Relaxed structures from a DFT study of one Ca atom on free-standing monolayer 1H-MoS2 with two neighbouring S vacancies in the upper face

They can include metastable forms and reference structures, such as a clean host or a free molecule. Learned potentials proposed many of the starting structures, and made any amorphous part.

A slab (CaMo27S52), relaxed in r2SCAN+rVV10:
80
Lattice="14.2758 8.2421 0 -14.2758 8.2421 0 0 0 17" pbc="T T F"
S 0.78 15.12 6.427
S -0.804 1.389 6.466
S 2.402 1.477 6.514
S 11.889 6.887 6.544
S -2.401 4.127 6.617
S 0.801 4.157 6.595
S -10.274 6.886 6.565
S 10.312 9.645 6.632
S -0.844 12.344 6.577
S 2.396 12.351 6.575
S -5.555 4.136 6.684
S 3.976 4.145 6.704
S 7.131 4.147 6.727
S -7.137 6.902 6.688
S -3.978 6.892 6.696
S -0.804 6.902 6.669
S 2.385 6.89 6.693
S 5.557 6.885 6.727
S 8.729 6.894 6.705
S -5.565 9.645 6.72
S -2.399 9.635 6.694
S 0.784 9.629 6.676
S 3.966 9.622 6.694
S 7.144 9.626 6.702
S -8.73 9.66 6.697
S -3.986 12.386 6.692
S 5.567 12.369 6.661
Mo 0.754 2.24 8.033
Mo 13.511 7.801 7.973
Mo -11.971 7.869 7.955
Mo 0.742 13.32 8.019
Mo -2.315 2.257 8.112
Mo 3.934 13.312 8.148
Mo 3.913 2.292 8.228
Mo -3.96 5.037 8.227
Mo -0.801 5.023 8.174
Mo 2.362 5.037 8.223
Mo -7.147 5.06 8.234
Mo -8.757 7.815 8.213
Mo -2.383 7.801 8.246
Mo 0.785 7.799 8.237
Mo 10.381 7.823 8.202
Mo -0.797 10.57 8.221
Mo 2.362 10.568 8.214
Mo 5.55 10.556 8.243
Mo 8.747 10.55 8.238
Mo -2.344 13.342 8.177
Mo 5.543 5.053 8.283
Mo 8.735 5.07 8.267
Mo -5.56 7.803 8.263
Mo 3.958 7.804 8.266
Mo 7.154 7.81 8.271
Mo -7.155 10.556 8.278
Mo -3.964 10.564 8.262
S 2.131 1.25 9.715
S -2.325 4.043 9.722
S 0.732 4.001 9.686
S -10.488 6.926 9.656
S 12.128 7.002 9.717
S 10.435 9.635 9.743
S -0.742 12.501 9.723
S 2.298 12.496 9.696
S -5.547 4.139 9.79
S 3.915 4.11 9.805
S 7.142 4.148 9.833
S -0.795 6.84 9.77
S -7.182 6.89 9.792
S -3.959 6.864 9.801
S 2.353 6.863 9.8
S 5.551 6.897 9.828
S 8.796 6.92 9.797
S -8.784 9.619 9.798
S -5.553 9.638 9.823
S -2.364 9.648 9.8
S 0.785 9.651 9.778
S 3.943 9.664 9.796
S 7.155 9.653 9.809
S -3.911 12.431 9.787
S 5.502 12.417 9.758
Ca 1.063 15.098 10.573

A slab (CaMo27S52), relaxed in r2SCAN+rVV10:
80
Lattice="14.2758 8.2421 0 -14.2758 8.2421 0 0 0 17" pbc="T T F"
Ca 13.471 7.778 5.949
S 2.466 1.424 7.717
S -0.805 1.417 7.759
S -2.403 4.141 7.844
S 0.817 4.15 7.82
S -10.274 6.875 7.82
S 11.879 6.859 7.83
S 10.269 9.627 7.843
S -0.805 12.323 7.843
S 2.384 12.334 7.844
S 0.825 15.079 7.759
S -5.564 4.127 7.913
S 3.994 4.141 7.908
S 7.147 4.127 7.944
S -7.126 6.874 7.916
S -3.972 6.874 7.926
S -0.796 6.873 7.903
S 2.39 6.877 7.916
S 5.554 6.872 7.945
S 8.711 6.869 7.925
S -8.694 9.631 7.908
S -5.548 9.617 7.944
S -2.389 9.605 7.926
S 0.792 9.603 7.913
S 3.966 9.608 7.926
S 7.123 9.614 7.926
S -3.972 12.353 7.925
S 5.554 12.359 7.904
Mo 0.846 2.206 9.238
Mo -11.943 7.872 9.238
Mo -2.384 2.256 9.328
Mo 13.526 7.81 9.282
Mo 0.761 13.293 9.328
Mo 3.948 2.28 9.422
Mo -0.794 4.998 9.409
Mo 2.378 5.021 9.438
Mo -8.739 7.792 9.438
Mo 10.342 7.817 9.424
Mo -2.336 13.291 9.424
Mo 3.931 13.299 9.409
Mo -7.148 5.042 9.468
Mo -3.962 5.024 9.455
Mo 5.555 5.037 9.494
Mo 8.742 5.048 9.491
Mo -5.554 7.78 9.492
Mo -2.376 7.774 9.478
Mo 0.792 7.774 9.468
Mo 3.961 7.785 9.492
Mo 7.144 7.792 9.492
Mo -7.136 10.535 9.494
Mo -3.956 10.534 9.491
Mo -0.791 10.537 9.457
Mo 2.369 10.542 9.455
Mo 5.544 10.54 9.478
Mo 8.729 10.532 9.457
S 2.216 1.28 10.939
S 0.762 3.961 10.9
S -10.465 6.922 10.9
S 12.081 6.976 10.931
S -2.334 4.022 10.954
S -5.548 4.117 11.018
S 3.933 4.088 11.013
S -3.956 6.842 11.035
S -0.786 6.812 11.003
S 2.362 6.835 11.027
S -7.176 6.871 11.027
S 8.78 6.898 11.022
S -8.769 9.605 11.013
S -2.36 9.617 11.036
S 0.791 9.622 11.018
S 3.947 9.638 11.035
S 7.148 9.633 11.036
S 10.402 9.617 10.978
S -3.912 12.398 11.022
S -0.747 12.443 10.978
S 5.506 12.399 11.004
S 2.316 12.453 10.954
S 7.147 4.127 11.051
S 5.552 6.873 11.051
S -5.548 9.615 11.051

A slab (CaMo27S52), relaxed in r2SCAN+rVV10:
80
Lattice="14.2758 8.2421 0 -14.2758 8.2421 0 0 0 17" pbc="T T F"
Ca -0.805 14.188 6.006
S -0.81 1.383 7.658
S 2.462 1.432 7.673
S 2.412 12.33 7.749
S 0.858 15.144 7.684
S -2.401 4.123 7.783
S 0.807 4.134 7.757
S -10.261 6.884 7.76
S -0.801 6.861 7.836
S 11.853 6.93 7.757
S 0.797 9.58 7.836
S 10.268 9.641 7.79
S -0.821 12.267 7.758
S -3.99 12.361 7.847
S 5.568 12.358 7.839
S -5.561 4.122 7.856
S 3.987 4.132 7.855
S 7.133 4.126 7.885
S -7.122 6.874 7.859
S -3.976 6.86 7.865
S 2.388 6.861 7.853
S 5.547 6.867 7.886
S 8.696 6.876 7.862
S -8.701 9.633 7.857
S -5.555 9.615 7.883
S -2.404 9.582 7.854
S 3.971 9.6 7.857
S 7.125 9.614 7.869
Mo 0.814 2.193 9.178
Mo 13.538 7.836 9.202
Mo -11.935 7.873 9.186
Mo 0.779 13.286 9.212
Mo -2.361 2.243 9.267
Mo -0.798 4.991 9.345
Mo -2.349 13.31 9.332
Mo 3.94 13.299 9.335
Mo 3.942 2.281 9.376
Mo -7.143 5.041 9.411
Mo -3.96 5.014 9.398
Mo 2.37 5.011 9.38
Mo 5.546 5.036 9.439
Mo 8.732 5.051 9.423
Mo -8.733 7.792 9.383
Mo -5.55 7.778 9.432
Mo -2.38 7.764 9.412
Mo 0.79 7.764 9.398
Mo 3.953 7.781 9.429
Mo 7.135 7.792 9.433
Mo 10.326 7.824 9.362
Mo -7.139 10.536 9.437
Mo -3.956 10.537 9.418
Mo -0.795 10.509 9.376
Mo 2.367 10.541 9.373
Mo 5.542 10.539 9.414
Mo 8.728 10.534 9.405
S 0.75 3.95 10.838
S -10.457 6.914 10.843
S 12.081 6.986 10.846
S 2.199 1.275 10.885
S -2.329 4.012 10.893
S -0.788 6.806 10.938
S 0.789 9.619 10.941
S 10.404 9.618 10.919
S -3.905 12.41 10.941
S -0.742 12.446 10.863
S 5.503 12.398 10.939
S 2.308 12.46 10.862
S -5.547 4.117 10.965
S 3.925 4.089 10.963
S 7.146 4.129 10.992
S -3.953 6.836 10.974
S 2.354 6.83 10.963
S -7.169 6.87 10.971
S 5.542 6.874 10.994
S 8.772 6.897 10.963
S -8.768 9.604 10.962
S -5.541 9.619 10.987
S -2.36 9.614 10.964
S 3.936 9.641 10.964
S 7.141 9.633 10.979

A slab (CaMo27S52), relaxed in r2SCAN+rVV10:
80
Lattice="14.2758 8.2421 0 -14.2758 8.2421 0 0 0 17" pbc="T T F"
Ca -13.479 8.695 5.993
S -0.876 1.391 7.698
S 2.515 1.452 7.652
S 0.799 4.158 7.749
S -10.277 6.854 7.75
S 0.767 15.026 7.703
S -2.421 4.138 7.797
S 10.26 9.623 7.807
S -0.812 12.313 7.808
S 2.375 12.316 7.798
S -2.371 15.113 7.759
S -5.567 4.12 7.873
S 7.155 4.13 7.896
S 4.004 4.156 7.853
S -7.125 6.869 7.867
S -3.977 6.876 7.883
S -0.806 6.88 7.857
S 2.387 6.879 7.867
S 5.563 6.875 7.899
S 8.725 6.869 7.881
S -8.674 9.631 7.853
S -5.54 9.621 7.9
S -2.389 9.609 7.888
S 0.785 9.601 7.873
S 3.967 9.601 7.883
S 7.128 9.61 7.887
S 5.556 12.345 7.857
S -3.964 12.362 7.882
Mo 0.83 2.203 9.151
Mo 13.499 7.794 9.224
Mo -11.955 7.861 9.151
Mo -2.391 2.254 9.284
Mo 0.758 13.281 9.286
Mo 3.965 2.289 9.36
Mo -7.153 5.04 9.423
Mo -3.97 5.025 9.413
Mo -0.805 4.997 9.351
Mo 2.373 5.014 9.377
Mo 5.559 5.039 9.445
Mo 8.744 5.048 9.446
Mo -8.748 7.789 9.377
Mo -5.558 7.782 9.446
Mo -2.382 7.775 9.437
Mo 0.789 7.768 9.423
Mo 3.962 7.778 9.447
Mo 10.36 7.807 9.379
Mo -7.132 10.535 9.445
Mo -0.793 10.534 9.425
Mo 2.369 10.532 9.414
Mo 5.544 10.532 9.437
Mo 8.728 10.529 9.423
Mo -2.334 13.309 9.38
Mo 3.925 13.286 9.352
Mo 7.151 7.789 9.45
Mo -3.954 10.539 9.451
S 2.205 1.274 10.85
S 0.751 3.942 10.827
S -10.487 6.921 10.826
S -2.338 4.024 10.907
S 12.088 6.979 10.898
S 10.407 9.611 10.938
S -0.749 12.446 10.94
S 2.318 12.444 10.909
S -5.555 4.12 10.978
S 3.93 4.085 10.957
S 7.148 4.126 11.005
S -3.964 6.844 10.993
S -0.791 6.804 10.955
S 2.359 6.82 10.975
S -7.189 6.874 10.974
S 5.556 6.868 11.006
S 8.79 6.895 10.977
S -8.773 9.602 10.957
S -5.55 9.617 11.007
S -2.365 9.616 10.999
S 0.791 9.612 10.979
S 3.948 9.628 10.993
S 7.147 9.627 10.999
S -3.91 12.405 10.978
S 5.498 12.396 10.956

A slab (CaMo27S52), relaxed in r2SCAN+rVV10:
80
Lattice="14.2758 8.2421 0 -14.2758 8.2421 0 0 0 17" pbc="T T F"
S -0.796 1.396 6.403
S 2.425 1.401 6.359
S 0.808 15.099 6.404
S 0.806 4.133 6.503
S 3.997 4.199 6.481
S -10.295 6.876 6.502
S 11.9 6.871 6.464
S -8.643 9.606 6.482
S 10.316 9.651 6.529
S -0.763 12.352 6.528
S -5.535 4.139 6.609
S -2.37 4.14 6.553
S 7.169 4.139 6.568
S -7.113 6.868 6.591
S -3.943 6.875 6.615
S -0.776 6.863 6.611
S 2.39 6.892 6.589
S 5.575 6.903 6.589
S 8.738 6.889 6.57
S -5.513 9.62 6.592
S -2.351 9.612 6.607
S 0.815 9.623 6.608
S 3.982 9.635 6.612
S 7.15 9.645 6.606
S -3.942 12.365 6.571
S 2.399 12.364 6.55
S 5.556 12.384 6.609
Mo 0.834 2.153 7.915
Mo 4.001 2.313 7.927
Mo 13.58 7.845 7.909
Mo -11.995 7.888 7.915
Mo -2.333 2.275 8.039
Mo 0.803 13.326 8.037
Mo -0.765 4.99 8.128
Mo 2.394 5.011 8.085
Mo 5.573 5.046 8.113
Mo 8.756 5.057 8.123
Mo -8.742 7.812 8.086
Mo 7.166 7.803 8.148
Mo 10.366 7.813 8.081
Mo -7.123 10.547 8.115
Mo -3.937 10.548 8.149
Mo 8.758 10.543 8.149
Mo -0.768 10.557 8.148
Mo -2.327 13.314 8.081
Mo 3.938 13.328 8.126
Mo -3.937 5.034 8.16
Mo -7.131 5.054 8.159
Mo -5.54 7.795 8.159
Mo -2.354 7.783 8.171
Mo 0.81 7.784 8.159
Mo 3.98 7.791 8.156
Mo 2.39 10.56 8.157
Mo 5.563 10.556 8.17
S 0.844 3.901 9.591
S 3.947 4.054 9.617
S -10.477 7.022 9.589
S 12.066 6.968 9.553
S -8.801 9.635 9.619
S 10.421 9.609 9.648
S -0.743 12.463 9.648
S 0.718 0.413 9.706
S -2.313 4.039 9.664
S -5.532 4.128 9.711
S 7.162 4.137 9.669
S -0.762 6.823 9.705
S 2.391 6.824 9.685
S -7.173 6.903 9.686
S -3.949 6.869 9.72
S 5.577 6.865 9.694
S 8.796 6.896 9.669
S -5.546 9.642 9.697
S -2.352 9.639 9.712
S 0.808 9.632 9.709
S 3.973 9.632 9.717
S 7.171 9.63 9.711
S -3.907 12.413 9.67
S 5.526 12.413 9.704
S 2.341 12.462 9.662
Ca 2.801 1.653 10.641

A slab (CaMo27S52), relaxed in r2SCAN+rVV10:
80
Lattice="14.2758 8.2421 0 -14.2758 8.2421 0 0 0 17" pbc="T T F"
Ca 0.84 2.331 5.949
S -0.88 1.389 7.697
S 0.793 15.075 7.679
S -2.401 4.194 7.818
S 0.812 4.184 7.805
S 4.013 4.156 7.849
S -10.254 6.851 7.816
S -11.813 9.582 7.76
S 10.258 9.619 7.831
S -2.383 15.1 7.812
S -5.552 4.139 7.915
S -7.116 6.883 7.926
S -3.96 6.909 7.93
S -0.782 6.902 7.919
S 2.407 6.888 7.925
S 5.579 6.889 7.936
S 8.74 6.874 7.922
S -8.66 9.622 7.862
S -5.523 9.635 7.943
S -2.363 9.631 7.94
S 0.813 9.62 7.932
S 3.985 9.62 7.939
S 7.139 9.621 7.932
S -0.777 12.349 7.861
S 2.401 12.34 7.85
S -7.105 12.376 7.933
S -3.945 12.371 7.927
S 5.577 12.361 7.919
Mo 0.778 2.104 9.223
Mo -11.996 7.767 9.242
Mo 13.634 7.881 9.209
Mo -2.398 2.327 9.292
Mo -10.282 10.539 9.341
Mo 0.837 13.327 9.338
Mo -0.793 5.01 9.406
Mo 2.409 5.002 9.423
Mo -8.746 7.804 9.438
Mo 10.372 7.815 9.418
Mo -2.319 13.316 9.428
Mo 3.958 13.309 9.423
Mo 5.567 5.04 9.468
Mo -7.129 5.052 9.475
Mo -3.948 5.053 9.451
Mo -5.543 7.803 9.495
Mo -2.36 7.796 9.49
Mo 0.813 7.781 9.48
Mo 3.984 7.787 9.493
Mo 7.168 7.795 9.491
Mo -7.128 10.539 9.479
Mo 5.565 10.545 9.493
Mo 8.745 10.54 9.459
Mo -3.939 10.554 9.499
Mo -0.765 10.554 9.476
Mo 2.394 10.554 9.476
Mo -5.518 13.296 9.483
S 0.8 3.891 10.857
S -10.462 6.952 10.909
S 12.119 6.997 10.877
S -5.526 4.131 11.017
S -2.327 4.057 10.953
S 3.94 4.052 10.975
S 7.153 4.133 11.033
S -0.769 6.815 11.012
S 2.389 6.815 11.019
S -7.169 6.892 11.023
S -3.948 6.866 11.039
S 5.574 6.863 11.043
S 8.806 6.902 11.018
S -13.451 8.699 10.98
S -8.801 9.62 10.984
S -2.345 9.638 11.048
S 0.814 9.628 11.034
S 3.972 9.633 11.046
S 7.173 9.633 11.041
S 10.426 9.633 10.957
S -3.896 12.417 11.026
S 5.532 12.406 11.019
S -0.709 12.469 10.963
S 2.361 12.465 10.975
S -5.544 9.637 11.051
